Relaxed structures from a DFT study of these cases:
- a 2-atom Mn cluster on monolayer MoS2
- a single Mn adatom on monolayer MoS2
- a 3-atom Mn cluster on monolayer MoS2
- a 4-atom Mn cluster on monolayer MoS2
- a 5-atom Mn cluster on monolayer MoS2
- a 6-atom Mn cluster on monolayer MoS2

They can include metastable forms and reference structures, such as a clean host or a free molecule. Learned potentials proposed many of the starting structures, and made any amorphous part.

A slab (Mn3Mo16S32, net moment 3 μB), relaxed in r2SCAN+rVV10:
51
Lattice="12.6896 0 0 6.3448 10.9895 0 0 0 21.6" pbc="T T F"
S 1.607 0.902 2.023
S 4.759 0.905 2.039
S 7.909 0.902 2.024
S 11.103 0.904 1.99
S 3.167 3.662 1.978
S 6.35 3.662 1.979
S 9.511 3.654 1.982
S 12.696 3.654 1.982
S 4.759 6.414 1.972
S 7.931 6.42 1.977
S 11.103 6.422 1.976
S 14.275 6.419 1.977
S 6.346 9.161 1.99
S 9.514 9.168 2.013
S 12.693 9.168 2.013
S 15.861 9.16 1.99
Mo 11.103 2.743 3.54
Mo 1.597 2.761 3.548
Mo 4.758 2.781 3.545
Mo 7.92 2.762 3.548
Mo 6.345 5.5 3.53
Mo 9.518 5.494 3.53
Mo 12.689 5.494 3.53
Mo 15.862 5.499 3.53
Mo 4.759 8.237 3.541
Mo 11.104 8.242 3.545
Mo 7.914 8.236 3.55
Mo 14.293 8.235 3.55
Mo 9.532 10.974 3.578
Mo 12.674 10.974 3.579
Mo 15.873 10.976 3.555
Mo 19.023 10.976 3.555
S 1.552 0.932 5.132
S 7.965 0.932 5.132
S 11.103 0.921 5.107
S 3.169 3.692 5.103
S 6.348 3.692 5.103
S 9.522 3.672 5.091
S 12.685 3.672 5.091
S 4.758 6.407 5.089
S 7.927 6.396 5.092
S 11.103 6.393 5.085
S 14.28 6.396 5.092
S 6.332 9.144 5.107
S 15.875 9.144 5.107
S 9.508 9.073 5.169
S 12.7 9.072 5.17
S 4.759 1.076 5.327
Mn 9.595 10.956 6.594
Mn 12.612 10.953 6.593
Mn 11.104 10.728 8.704

A slab (Mn3Mo16S32, net moment 5 μB), relaxed in r2SCAN+rVV10:
51
Lattice="12.6896 0 0 6.3448 10.9895 0 0 0 21.6" pbc="T T F"
S 4.754 0.923 1.946
S 7.939 0.893 1.925
S 3.172 3.677 1.945
S 6.321 3.699 1.889
S 9.55 3.663 1.939
S 4.742 6.447 1.941
S 7.905 6.448 1.901
S 11.134 6.434 1.918
S 14.275 6.435 1.948
S 12.685 9.163 1.948
S 1.586 0.921 1.961
S 11.106 0.935 1.992
S 12.682 3.683 1.983
S 6.348 9.178 1.964
S 9.516 9.165 1.958
S 15.864 9.183 1.956
Mo 7.91 2.786 3.407
Mo 9.492 5.524 3.418
Mo 0.022 0.001 3.531
Mo 3.175 0.007 3.514
Mo 9.513 0.008 3.509
Mo 1.609 2.749 3.511
Mo 4.772 2.767 3.489
Mo 11.091 2.772 3.532
Mo 6.341 5.518 3.471
Mo 12.687 5.533 3.506
Mo 15.861 5.514 3.502
Mo 7.931 8.241 3.507
Mo 11.101 8.243 3.507
Mo 14.277 8.262 3.512
Mo 17.448 8.265 3.515
Mo 12.676 10.988 3.497
S 7.903 0.99 5.014
S 6.411 3.701 5.038
S 4.764 6.42 5.049
S 11.056 6.37 5.041
S 1.609 0.928 5.077
S 4.761 0.936 5.051
S 11.127 0.926 5.11
S 3.202 3.68 5.056
S 12.726 3.709 5.069
S 7.948 6.348 5.056
S 14.281 6.435 5.06
S 6.36 9.146 5.078
S 9.519 9.155 5.063
S 12.68 9.163 5.065
S 15.854 9.179 5.08
Mn 9.134 3.907 5.523
Mn 11.345 2.723 6.611
Mn 9.352 0.775 6.906
S 9.419 2.996 7.717

A slab (Mn3Mo16S32, net moment 9 μB), relaxed in PBEsol:
51
Lattice="12.5632 0 0 6.2816 10.8801 0 0 0 21.3849" pbc="T T F"
S 10.993 0.911 1.949
S 9.392 3.626 1.936
S 12.593 3.626 1.936
S 7.837 6.321 1.935
S 10.992 6.347 1.93
S 14.149 6.322 1.936
S 6.286 9.065 1.948
S 9.437 9.093 1.935
S 12.549 9.093 1.936
S 15.699 9.065 1.948
S 1.578 0.912 1.978
S 4.711 0.915 1.989
S 7.844 0.912 1.978
S 3.147 3.622 1.989
S 6.275 3.622 1.989
S 4.711 6.337 1.977
Mo 7.858 2.722 3.538
Mo 14.127 2.722 3.538
Mo 10.993 2.763 3.48
Mo 6.286 5.444 3.537
Mo 9.422 5.44 3.494
Mo 12.564 5.44 3.493
Mo 15.699 5.444 3.538
Mo 7.888 8.139 3.481
Mo 14.097 8.139 3.481
Mo 10.993 8.161 3.493
Mo 17.274 8.167 3.484
Mo 9.421 10.874 3.537
Mo 12.565 10.874 3.537
Mo 15.71 10.877 3.486
Mo 18.839 10.877 3.486
Mo 4.711 2.72 3.553
S 10.993 6.347 5.047
S 1.539 0.887 5.137
S 4.711 0.897 5.102
S 7.884 0.887 5.137
S 10.993 1.041 5.122
S 3.133 3.632 5.102
S 6.29 3.632 5.102
S 9.435 3.648 5.066
S 12.551 3.648 5.066
S 7.875 6.346 5.066
S 14.11 6.346 5.066
S 4.712 6.385 5.137
S 6.397 8.999 5.121
S 9.434 9.047 5.066
S 12.551 9.046 5.066
S 15.589 8.999 5.121
Mn 17.274 8.446 6.31
Mn 15.953 10.735 6.313
Mn 18.595 10.735 6.313

A slab (Mn3Mo16S32, net moment 11 μB), relaxed in rev-vdW-DF2:
51
Lattice="12.6803 0 0 6.3402 10.9815 0 0 0 21.5842" pbc="T T F"
S 9.483 3.654 1.942
S 12.708 3.654 1.941
S 7.906 6.386 1.941
S 11.095 6.405 1.926
S 14.285 6.385 1.941
S 9.518 9.177 1.94
S 12.672 9.177 1.94
S 1.565 0.904 2.02
S 4.755 0.922 2.003
S 7.946 0.905 2.02
S 11.095 0.896 2.001
S 3.175 3.658 2.005
S 6.335 3.658 2.005
S 4.755 6.429 2.021
S 6.323 9.161 2.001
S 15.867 9.161 2.001
Mo 11.095 2.79 3.494
Mo 9.511 5.491 3.502
Mo 12.68 5.491 3.502
Mo 7.964 8.214 3.493
Mo 11.095 8.235 3.501
Mo 14.227 8.214 3.493
Mo 4.755 2.746 3.576
Mo 7.94 2.753 3.562
Mo 14.25 2.753 3.562
Mo 6.355 5.5 3.562
Mo 15.836 5.5 3.562
Mo 17.435 8.259 3.575
Mo 9.51 10.964 3.559
Mo 12.681 10.964 3.559
Mo 15.871 10.971 3.575
Mo 19 10.971 3.575
S 4.755 0.9 5.129
S 3.158 3.667 5.131
S 6.352 3.667 5.131
S 9.527 3.694 5.095
S 12.664 3.694 5.095
S 7.963 6.404 5.095
S 11.095 6.406 5.062
S 14.227 6.404 5.095
S 9.531 9.121 5.094
S 12.659 9.121 5.094
S 1.582 0.912 5.184
S 7.928 0.912 5.184
S 11.095 1.087 5.222
S 4.755 6.41 5.185
S 6.487 9.066 5.219
S 15.703 9.066 5.219
Mn 17.436 8.481 6.472
Mn 16.058 10.862 6.465
Mn 18.813 10.862 6.464

A slab (Mn3Mo16S32, net moment 1 μB), relaxed in PBEsol:
51
Lattice="12.5632 0 0 6.2816 10.8801 0 0 0 21.3849" pbc="T T F"
S 3.1 3.637 1.917
S 6.322 3.637 1.917
S 10.993 6.332 1.936
S 4.711 6.366 1.932
S 7.865 6.357 1.936
S 14.121 6.358 1.936
S 1.576 0.892 1.996
S 4.711 0.894 1.958
S 7.846 0.891 1.995
S 10.993 0.887 1.997
S 9.426 3.601 1.968
S 12.56 3.601 1.969
S 6.277 9.083 1.964
S 9.424 9.072 1.959
S 12.562 9.072 1.959
S 15.708 9.083 1.964
Mo 1.585 2.722 3.529
Mo 7.838 2.722 3.528
Mo 10.993 2.708 3.539
Mo 4.711 2.777 3.451
Mo 6.286 5.449 3.483
Mo 9.423 5.433 3.503
Mo 12.563 5.434 3.504
Mo 15.7 5.45 3.483
Mo 10.993 8.146 3.497
Mo 4.711 8.161 3.518
Mo 7.839 8.162 3.506
Mo 14.147 8.164 3.506
Mo 9.441 10.866 3.52
Mo 12.544 10.867 3.519
Mo 6.286 10.861 3.555
Mo 15.699 10.859 3.554
S 4.711 6.337 5.049
S 1.594 0.904 5.149
S 10.992 0.899 5.106
S 4.714 1.119 5.127
S 9.415 3.634 5.078
S 12.571 3.634 5.078
S 3.155 3.659 5.051
S 6.268 3.658 5.051
S 7.845 6.34 5.055
S 10.993 6.325 5.059
S 14.14 6.342 5.056
S 6.281 9.042 5.094
S 9.437 8.995 5.128
S 12.547 8.996 5.135
S 15.704 9.042 5.095
S 7.828 0.905 5.151
Mn 9.72 10.835 6.326
Mn 12.269 10.835 6.32
Mn 11.009 9.628 7.883

A slab (Mn3Mo16S32, net moment 3 μB), relaxed in rev-vdW-DF2:
51
Lattice="12.6803 0 0 6.3402 10.9815 0 0 0 21.5842" pbc="T T F"
S 1.598 0.905 2.006
S 4.755 0.899 2.02
S 7.913 0.905 2.006
S 11.095 0.902 1.994
S 9.508 3.648 1.975
S 12.683 3.648 1.975
S 3.156 3.666 1.954
S 6.354 3.665 1.954
S 4.755 6.416 1.96
S 7.929 6.417 1.964
S 11.095 6.408 1.959
S 14.262 6.417 1.964
S 6.343 9.16 1.983
S 9.507 9.161 1.989
S 12.684 9.16 1.989
S 15.848 9.16 1.983
Mo 11.095 2.74 3.549
Mo 1.599 2.754 3.547
Mo 4.755 2.788 3.52
Mo 7.911 2.754 3.547
Mo 6.341 5.497 3.526
Mo 9.51 5.489 3.531
Mo 12.681 5.488 3.531
Mo 15.849 5.497 3.526
Mo 4.755 8.235 3.544
Mo 11.095 8.232 3.527
Mo 7.916 8.23 3.553
Mo 14.275 8.23 3.553
Mo 6.339 10.971 3.568
Mo 9.506 10.962 3.57
Mo 12.684 10.963 3.57
Mo 15.851 10.971 3.568
S 11.095 0.918 5.127
S 3.173 3.688 5.107
S 6.337 3.688 5.107
S 9.51 3.668 5.107
S 12.681 3.668 5.107
S 4.755 6.402 5.098
S 7.92 6.39 5.103
S 11.095 6.391 5.096
S 14.271 6.39 5.104
S 6.333 9.136 5.126
S 15.857 9.136 5.126
S 1.567 0.929 5.165
S 7.944 0.929 5.165
S 4.755 1.068 5.247
S 9.508 9.069 5.173
S 12.682 9.069 5.174
Mn 9.664 10.926 6.475
Mn 12.525 10.925 6.472
Mn 11.098 10.636 8.422

A slab (Mn4Mo16S32), relaxed in r2SCAN+rVV10:
52
Lattice="12.6896 0 0 6.3448 10.9895 0 0 0 21.6" pbc="T T F"
S 1.61 0.939 1.969
S 4.758 0.924 1.991
S 7.903 0.94 1.961
S 11.105 0.935 1.979
S 3.17 3.673 2.021
S 6.35 3.673 2.024
S 9.506 3.663 2.001
S 12.703 3.666 1.999
S 4.76 6.415 2.023
S 7.939 6.398 2.007
S 11.101 6.396 2.003
S 14.271 6.392 2.001
S 6.356 9.132 1.975
S 15.852 9.136 1.978
S 9.525 9.158 1.978
S 12.681 9.155 1.979
Mo 6.342 0 3.539
Mo 9.468 0.009 3.482
Mo 11.104 2.773 3.545
Mo 7.954 8.234 3.543
Mo 11.102 8.24 3.544
Mo 14.253 8.226 3.539
Mo 17.452 8.258 3.542
Mo 6.387 10.982 3.484
Mo 9.521 10.986 3.54
Mo 4.758 2.743 3.565
Mo 7.941 2.728 3.565
Mo 14.267 2.736 3.567
Mo 6.351 5.507 3.581
Mo 9.521 5.487 3.565
Mo 12.682 5.492 3.563
Mo 15.854 5.506 3.578
S 1.582 0.897 5.122
S 4.759 0.903 5.107
S 7.934 0.899 5.128
S 11.107 0.912 5.148
S 3.173 3.66 5.119
S 6.345 3.657 5.117
S 7.944 6.419 5.128
S 11.101 6.419 5.115
S 14.26 6.415 5.123
S 6.404 9.165 5.131
S 9.534 9.158 5.101
S 12.677 9.158 5.096
S 15.804 9.174 5.112
S 9.516 3.652 5.17
S 12.693 3.662 5.157
S 4.76 6.449 5.153
Mn 11.108 2.567 6.845
Mn 17.448 8.707 6.84
Mn 9.701 0.096 6.89
Mn 12.504 0.098 6.913

A slab (Mn4Mo16S32), relaxed in r2SCAN+rVV10:
52
Lattice="12.6896 0 0 6.3448 10.9895 0 0 0 21.6" pbc="T T F"
S 1.581 0.91 1.992
S 4.758 0.922 1.983
S 7.948 0.932 2.005
S 11.091 0.912 2.02
S 12.684 3.623 1.957
S 3.179 3.658 1.978
S 6.355 3.668 2.003
S 9.522 3.658 2.005
S 4.78 6.417 2
S 7.927 6.418 2.001
S 11.089 6.405 1.984
S 14.303 6.415 1.973
S 6.337 9.148 2.019
S 9.488 9.168 1.971
S 12.7 9.185 1.985
S 15.857 9.157 2.025
Mo 3.169 0.004 3.542
Mo 6.352 0.035 3.546
Mo 1.586 2.745 3.538
Mo 4.758 2.749 3.546
Mo 12.709 5.441 3.478
Mo 3.2 5.483 3.535
Mo 14.257 8.235 3.543
Mo 11.076 8.279 3.492
Mo 0.001 0.001 3.562
Mo 9.504 0.001 3.582
Mo 7.93 2.756 3.567
Mo 11.119 2.759 3.562
Mo 6.352 5.49 3.564
Mo 9.498 5.492 3.551
Mo 4.753 8.23 3.578
Mo 7.947 8.239 3.563
S 1.591 0.923 5.107
S 4.748 0.929 5.1
S 7.926 0.932 5.128
S 11.111 0.92 5.119
S 3.175 3.653 5.096
S 6.336 3.66 5.117
S 12.702 3.673 5.12
S 14.283 6.346 5.096
S 4.762 6.395 5.12
S 6.348 9.161 5.117
S 9.525 9.165 5.13
S 12.648 9.21 5.123
S 9.526 3.663 5.158
S 7.93 6.421 5.161
S 11.133 6.393 5.158
S 15.829 9.137 5.157
Mn 9.643 5.607 6.845
Mn 13.876 8.027 6.833
Mn 11.08 8.076 6.87
Mn 12.431 5.667 7.058

A slab (Mn4Mo16S32), relaxed in r2SCAN+rVV10:
52
Lattice="12.6896 0 0 6.3448 10.9895 0 0 0 21.6" pbc="T T F"
S 1.589 0.914 2.02
S 4.742 0.938 1.977
S 7.961 0.924 1.969
S 11.112 0.907 2.018
S 3.167 3.678 2.008
S 6.348 3.668 1.978
S 9.522 3.66 1.988
S 12.702 3.662 2.021
S 4.743 6.417 2.003
S 7.926 6.405 1.978
S 11.108 6.377 1.962
S 14.273 6.401 2.003
S 12.708 9.148 1.979
S 6.326 9.162 2.001
S 9.495 9.159 1.982
S 15.872 9.166 2.001
Mo 6.357 0.038 3.485
Mo 4.765 2.77 3.545
Mo 7.929 2.753 3.539
Mo 6.342 5.494 3.542
Mo 9.513 5.492 3.539
Mo 7.907 8.23 3.541
Mo 11.089 8.197 3.485
Mo 14.298 8.229 3.547
Mo 9.531 10.987 3.541
Mo 1.6 2.747 3.579
Mo 11.099 2.75 3.561
Mo 12.678 5.513 3.562
Mo 15.859 5.503 3.568
Mo 4.754 8.235 3.565
Mo 6.351 10.977 3.578
Mo 15.848 10.987 3.564
S 1.617 0.9 5.149
S 7.915 0.921 5.12
S 11.1 0.92 5.116
S 4.789 0.963 5.138
S 3.185 3.669 5.129
S 6.354 3.678 5.101
S 9.507 3.669 5.105
S 12.683 3.666 5.113
S 4.769 6.402 5.116
S 7.923 6.398 5.096
S 11.091 6.417 5.128
S 6.342 9.143 5.124
S 9.499 9.104 5.122
S 12.69 9.167 5.141
S 14.261 6.412 5.176
S 15.864 9.167 5.158
Mn 11.258 8.339 6.845
Mn 14.128 8.329 6.819
Mn 9.929 10.75 6.87
Mn 12.689 10.788 6.894

A slab (Mn4Mo16S32, net moment 10 μB), relaxed in r2SCAN+rVV10:
52
Lattice="12.6896 0 0 6.3448 10.9895 0 0 0 21.6" pbc="T T F"
S 11.103 0.942 1.948
S 1.607 0.933 1.968
S 4.758 0.925 1.999
S 7.91 0.933 1.968
S 3.172 3.673 2.018
S 6.346 3.674 2.018
S 9.505 3.672 1.992
S 12.702 3.672 1.992
S 4.759 6.412 2.029
S 7.932 6.399 2.007
S 11.104 6.399 1.998
S 14.275 6.399 2.007
S 6.349 9.135 1.982
S 15.858 9.135 1.982
S 9.52 9.159 1.985
S 12.687 9.159 1.985
Mo 0.01 0.011 3.473
Mo 9.508 0.01 3.473
Mo 11.103 2.77 3.524
Mo 11.103 8.241 3.542
Mo 14.252 8.229 3.55
Mo 17.448 8.255 3.547
Mo 9.521 10.986 3.548
Mo 12.686 10.986 3.547
Mo 4.759 2.748 3.568
Mo 7.939 2.736 3.556
Mo 14.268 2.736 3.556
Mo 6.357 5.5 3.584
Mo 9.523 5.495 3.563
Mo 12.684 5.495 3.563
Mo 15.849 5.501 3.584
Mo 7.955 8.23 3.55
S 1.564 0.892 5.116
S 4.759 0.91 5.111
S 7.952 0.892 5.116
S 11.103 0.901 5.117
S 3.168 3.652 5.124
S 6.35 3.652 5.124
S 9.518 3.658 5.142
S 12.688 3.658 5.142
S 7.949 6.413 5.128
S 11.103 6.42 5.117
S 14.258 6.413 5.127
S 9.536 9.158 5.105
S 12.671 9.158 5.105
S 4.759 6.433 5.166
S 6.416 9.169 5.156
S 15.79 9.169 5.156
Mn 11.104 2.542 6.84
Mn 17.448 8.521 6.753
Mn 9.748 0.007 6.919
Mn 12.46 0.007 6.917

A slab (Mn4Mo16S32, net moment 10 μB), relaxed in r2SCAN+rVV10:
52
Lattice="12.6896 0 0 6.3448 10.9895 0 0 0 21.6" pbc="T T F"
S 12.712 9.144 1.947
S 1.587 0.915 2.029
S 4.741 0.931 1.982
S 7.957 0.925 1.968
S 11.112 0.909 2.019
S 3.163 3.67 2.008
S 6.346 3.663 1.984
S 9.524 3.659 1.998
S 12.7 3.66 2.018
S 4.747 6.418 1.997
S 7.932 6.41 1.984
S 11.108 6.384 1.968
S 14.277 6.395 1.993
S 6.335 9.164 2.008
S 9.495 9.165 1.982
S 15.876 9.165 1.993
Mo 6.359 0.003 3.473
Mo 7.93 2.753 3.547
Mo 6.344 5.495 3.539
Mo 9.512 5.493 3.547
Mo 11.108 8.228 3.473
Mo 14.295 8.231 3.525
Mo 9.528 10.983 3.547
Mo 9.503 -0.001 3.558
Mo 11.104 2.747 3.567
Mo 1.597 2.755 3.584
Mo 4.76 2.775 3.551
Mo 3.175 5.5 3.564
Mo 12.684 5.507 3.558
Mo 4.755 8.237 3.563
Mo 7.908 8.228 3.551
Mo 6.344 10.977 3.585
S 7.9 0.91 5.115
S 11.092 0.919 5.125
S 3.183 3.677 5.128
S 6.354 3.681 5.104
S 9.512 3.666 5.11
S 12.682 3.671 5.124
S 4.769 6.405 5.117
S 7.92 6.394 5.103
S 11.093 6.44 5.115
S 14.272 6.415 5.144
S 6.338 9.142 5.128
S 12.676 9.165 5.119
S 15.856 9.159 5.144
S 1.607 0.905 5.166
S 4.803 0.971 5.155
S 9.493 9.091 5.154
Mn 14.098 8.345 6.841
Mn 9.762 10.849 6.76
Mn 11.226 8.436 6.924
Mn 12.581 10.786 6.923

A slab (Mn4Mo16S32, net moment 2 μB), relaxed in r2SCAN+rVV10:
52
Lattice="12.6896 0 0 6.3448 10.9895 0 0 0 21.6" pbc="T T F"
S 1.592 0.924 2.003
S 4.768 0.921 2.01
S 7.924 0.918 1.982
S 11.109 0.908 1.974
S 12.7 3.646 1.971
S 3.168 3.68 2.025
S 6.344 3.656 1.982
S 9.514 3.661 1.965
S 4.752 6.394 2.001
S 7.927 6.42 1.974
S 11.094 6.428 1.971
S 14.274 6.41 2.015
S 12.702 9.146 2.025
S 6.354 9.163 1.981
S 9.527 9.159 2.003
S 15.845 9.161 2.001
Mo 0.001 0.002 3.55
Mo 9.511 0.029 3.534
Mo 7.935 2.75 3.537
Mo 11.101 2.746 3.524
Mo 6.367 5.475 3.534
Mo 9.515 5.493 3.523
Mo 12.652 5.473 3.525
Mo 4.765 8.246 3.517
Mo 3.178 0.003 3.561
Mo 6.361 0.013 3.561
Mo 4.778 2.755 3.56
Mo 14.259 2.753 3.563
Mo 15.851 5.516 3.563
Mo 7.933 8.241 3.55
Mo 11.1 8.225 3.563
Mo 14.289 8.222 3.563
S 1.583 0.915 5.111
S 4.766 0.921 5.114
S 7.94 0.938 5.109
S 11.102 0.936 5.093
S 6.368 3.66 5.109
S 9.522 3.666 5.083
S 12.659 3.653 5.102
S 7.948 6.399 5.093
S 11.079 6.389 5.102
S 6.338 9.154 5.109
S 9.516 9.156 5.111
S 3.172 3.661 5.152
S 4.837 6.432 5.158
S 12.687 9.158 5.152
S 15.92 9.215 5.158
S 14.128 6.325 5.289
Mn 15.838 5.654 6.617
Mn 14.402 8.142 6.618
Mn 17.178 8.086 6.962
Mn 15.564 7.153 8.784

A slab (Mn4Mo16S32, net moment 8 μB), relaxed in r2SCAN+rVV10:
52
Lattice="12.6896 0 0 6.3448 10.9895 0 0 0 21.6" pbc="T T F"
S 1.578 0.92 1.994
S 4.759 0.921 1.999
S 7.939 0.92 1.995
S 11.104 0.92 1.992
S 3.169 3.653 1.991
S 6.347 3.654 1.992
S 9.521 3.662 1.992
S 12.686 3.661 1.991
S 4.759 6.41 1.997
S 7.941 6.412 1.992
S 11.103 6.402 1.994
S 14.266 6.413 1.991
S 6.352 9.165 1.992
S 9.514 9.156 1.999
S 12.694 9.156 1.999
S 15.855 9.165 1.991
Mo 6.366 5.484 3.533
Mo 15.84 5.482 3.532
Mo 17.449 8.266 3.533
Mo 3.166 0.003 3.55
Mo 6.352 0.004 3.551
Mo 9.525 0.01 3.551
Mo 12.681 0.01 3.551
Mo 7.944 2.749 3.551
Mo 11.104 2.748 3.554
Mo 14.261 2.75 3.551
Mo 4.759 2.758 3.553
Mo 9.521 5.483 3.551
Mo 12.684 5.481 3.551
Mo 7.923 8.237 3.553
Mo 11.103 8.235 3.551
Mo 14.285 8.237 3.553
S 1.581 0.919 5.108
S 4.759 0.912 5.103
S 7.936 0.918 5.108
S 11.104 0.923 5.116
S 3.168 3.649 5.145
S 6.348 3.648 5.145
S 9.524 3.66 5.116
S 12.683 3.66 5.117
S 4.755 6.41 5.138
S 7.946 6.416 5.146
S 11.103 6.405 5.108
S 14.262 6.414 5.144
S 6.357 9.168 5.146
S 9.521 9.16 5.102
S 12.687 9.16 5.103
S 15.851 9.168 5.144
Mn 3.288 5.562 6.776
Mn 6.231 5.566 6.764
Mn 4.764 8.11 6.766
Mn 4.768 6.414 8.812

A slab (Mn4Mo16S32), relaxed in r2SCAN+rVV10:
52
Lattice="12.6896 0 0 6.3448 10.9895 0 0 0 21.6" pbc="T T F"
S 1.546 0.938 1.863
S 4.806 0.92 1.91
S 11.069 0.923 1.933
S 12.688 3.65 1.919
S 3.188 3.66 1.936
S 7.958 6.383 1.947
S 14.295 6.413 1.94
S 9.544 9.141 1.932
S 6.312 9.165 1.892
S 7.911 0.908 1.971
S 6.356 3.662 1.96
S 9.506 3.666 1.978
S 4.778 6.408 1.955
S 11.098 6.396 1.971
S 12.666 9.146 1.992
S 15.848 9.148 1.964
Mo 3.13 0.035 3.383
Mo 7.909 8.294 3.427
Mo 12.68 0.006 3.455
Mo 1.587 2.734 3.471
Mo 4.759 2.734 3.497
Mo 7.916 2.737 3.53
Mo 11.117 2.746 3.498
Mo 3.186 5.487 3.501
Mo 6.352 5.492 3.514
Mo 9.53 5.496 3.53
Mo 12.724 5.464 3.474
Mo 4.768 8.244 3.505
Mo 11.071 8.211 3.525
Mo 14.272 8.22 3.521
Mo 12.669 10.982 3.527
Mo 15.851 10.986 3.513
S 1.588 0.87 5.032
S 4.687 0.863 5.028
S 11.115 0.906 5.039
S 3.17 3.644 5.04
S 12.718 3.64 5.046
S 7.918 0.899 5.077
S 9.521 3.619 5.091
S 6.327 3.656 5.075
S 4.763 6.411 5.061
S 11.172 6.373 5.086
S 14.292 6.383 5.06
S 7.929 6.513 5.054
S 12.661 9.14 5.107
S 6.396 9.196 5.056
S 15.869 9.15 5.066
Mn 8.986 9.58 5.529
Mn 10.951 8.162 6.553
Mn 9.549 5.53 6.662
S 9.544 9.437 7.81
Mn 8.582 7.348 8.122

A slab (Mn4Mo16S32, net moment 12 μB), relaxed in PBEsol:
52
Lattice="12.5632 0 0 6.2816 10.8801 0 0 0 21.3849" pbc="T T F"
S 10.993 0.918 1.916
S 10.993 6.346 1.947
S 6.291 9.034 1.924
S 15.694 9.034 1.924
S 9.441 9.084 1.932
S 12.544 9.083 1.932
S 1.603 0.934 1.953
S 4.711 0.926 1.976
S 7.82 0.934 1.953
S 3.151 3.643 1.991
S 6.272 3.643 1.992
S 9.397 3.632 1.958
S 12.588 3.632 1.958
S 4.712 6.34 1.998
S 7.846 6.314 1.954
S 14.138 6.314 1.954
Mo 6.31 10.856 3.44
Mo 15.676 10.856 3.44
Mo 1.575 2.725 3.536
Mo 7.848 2.725 3.536
Mo 10.993 2.742 3.464
Mo 9.438 5.444 3.513
Mo 12.547 5.444 3.513
Mo 7.89 8.144 3.484
Mo 14.096 8.144 3.484
Mo 10.993 8.162 3.504
Mo 17.274 8.182 3.49
Mo 9.425 10.874 3.522
Mo 12.56 10.874 3.522
Mo 4.711 2.728 3.552
Mo 6.291 5.452 3.556
Mo 15.695 5.452 3.555
S 10.993 0.893 4.969
S 1.553 0.897 5.118
S 4.711 0.894 5.09
S 7.869 0.897 5.118
S 3.139 3.634 5.107
S 6.283 3.634 5.107
S 4.71 6.409 5.148
S 7.883 6.357 5.08
S 10.992 6.353 5.078
S 14.103 6.357 5.08
S 6.399 9.029 5.117
S 15.586 9.029 5.117
S 9.434 9.057 5.067
S 12.552 9.057 5.067
S 9.403 3.634 5.163
S 12.582 3.633 5.163
Mn 10.993 2.541 6.232
Mn 17.274 8.499 6.326
Mn 15.906 10.834 6.33
Mn 18.643 10.834 6.33

A slab (Mn4Mo16S32, net moment 6 μB), relaxed in rev-vdW-DF2:
52
Lattice="12.6803 0 0 6.3402 10.9815 0 0 0 21.5842" pbc="T T F"
S 11.095 0.912 1.939
S 1.618 0.936 1.96
S 4.755 0.933 2
S 7.892 0.936 1.961
S 3.18 3.675 2.015
S 6.33 3.674 2.015
S 9.485 3.667 1.976
S 12.706 3.666 1.976
S 4.755 6.412 2.028
S 7.925 6.378 1.982
S 11.095 6.397 1.979
S 14.266 6.378 1.982
S 6.352 9.121 1.958
S 15.838 9.121 1.958
S 9.524 9.167 1.958
S 12.666 9.167 1.958
Mo 11.095 2.769 3.496
Mo 7.963 8.217 3.522
Mo 11.095 8.239 3.533
Mo 14.228 8.217 3.522
Mo 17.435 8.277 3.529
Mo 6.382 10.964 3.481
Mo 15.808 10.964 3.482
Mo 1.589 2.738 3.563
Mo 7.922 2.738 3.563
Mo 4.755 2.75 3.584
Mo 6.352 5.504 3.586
Mo 9.517 5.49 3.557
Mo 12.674 5.49 3.557
Mo 15.839 5.504 3.587
Mo 9.509 10.979 3.555
Mo 12.682 10.979 3.555
S 11.095 0.905 5.027
S 4.755 0.903 5.133
S 9.51 3.649 5.148
S 12.68 3.649 5.148
S 3.166 3.664 5.146
S 6.344 3.664 5.146
S 7.948 6.416 5.131
S 11.095 6.42 5.116
S 14.243 6.416 5.131
S 9.525 9.143 5.11
S 12.665 9.143 5.11
S 1.563 0.894 5.161
S 7.947 0.894 5.161
S 4.755 6.474 5.19
S 6.469 9.142 5.182
S 15.721 9.142 5.182
Mn 17.436 8.61 6.392
Mn 11.096 2.417 6.628
Mn 16.13 10.881 6.569
Mn 18.742 10.88 6.569

A slab (Mn4Mo16S32, net moment 4 μB), relaxed in PBEsol:
52
Lattice="12.5632 0 0 6.2816 10.8801 0 0 0 21.3849" pbc="T T F"
S 7.83 0.908 1.91
S 11.021 0.9 1.928
S 6.271 3.607 1.91
S 9.431 3.632 1.91
S 12.584 3.619 1.934
S 7.861 6.374 1.928
S 10.997 6.368 1.934
S 1.572 0.903 1.976
S 4.702 0.901 1.961
S 3.137 3.642 1.974
S 4.696 6.349 1.979
S 14.141 6.351 1.975
S 6.269 9.06 1.983
S 9.42 9.07 1.976
S 12.575 9.055 1.974
S 15.698 9.052 1.978
Mo 3.141 0 3.534
Mo 6.301 0.011 3.505
Mo 9.405 0.05 3.474
Mo 12.557 0 3.533
Mo 4.731 2.732 3.505
Mo 7.855 2.722 3.47
Mo 10.995 2.723 3.479
Mo 14.121 2.731 3.526
Mo 6.316 5.401 3.474
Mo 9.426 5.44 3.479
Mo 12.536 5.424 3.501
Mo 15.701 5.45 3.516
Mo 10.996 8.144 3.526
Mo 7.849 8.155 3.533
Mo 14.141 8.152 3.516
Mo 17.261 8.152 3.521
S 9.421 3.626 5.031
S 1.568 0.913 5.086
S 4.728 0.916 5.067
S 7.851 0.942 5.054
S 10.979 0.937 5.051
S 3.144 3.629 5.145
S 6.312 3.608 5.054
S 12.538 3.615 5.066
S 7.872 6.32 5.051
S 10.97 6.33 5.066
S 6.26 9.054 5.118
S 9.427 9.061 5.086
S 12.567 9.068 5.145
S 4.88 6.227 5.191
S 13.979 6.257 5.234
S 15.684 9.273 5.191
Mn 15.721 5.602 6.199
Mn 14.283 8.094 6.2
Mn 16.987 7.994 6.358
Mn 15.136 6.925 8.08
